Computed properties of CrSbS3 (P3m1)

This crystal was built from MoSbS3 (P3m1; itself a randomly generated crystal) by replacing Mo by Cr.

We optimised the atoms and lattice with plane-wave rev-vdW-DF2 in VASP, keeping the symmetry.

Computing times, on virtual CPUs of a shared server
Method | k-points | One run
rev-vdW-DF2 (VASP) | 11×11×5 | 3.8 min on 2 CPUs
One run is the wall time to compute the 5-atom cell from scratch, at fixed geometry with those k-points, plus any analysis of its bands, orbitals and charges, which differs between methods.

The density of states is a broadened average over interpolated bands, and can be 20% or more from the value at the Fermi level itself. The formation energy's elemental references include the S8 molecule. Bulk CrSbS3 was computed with parallel spins. At its relaxed geometry under rev-vdW-DF2, one antiparallel start ends about 130 meV per magnetic atom higher, and no other order was tried.

The crystal is trigonal (P3m1). Its primitive cell in fractional coordinates:
a, b, c = 3.782, 3.782, 9.095 Å; α, β, γ = 90°, 90°, 120°
S 0.6667 0.3333 0.0117
S 0 0 0.3685
S 0.3333 0.6667 0.6962
Cr 0 0 0.6123
Sb 0.3333 0.6667 0.179

Method | Formation energy (eV/atom) | Spin moment per atom (μB) | Volume per atom (Å³) | Density of states at E_F (states/eV per atom)
rev-vdW-DF2 | −0.364 | 0.60 | 22.53 | 0.44

It has no band gap in rev-vdW-DF2, and the states at the Fermi level are mainly Cr d and S p.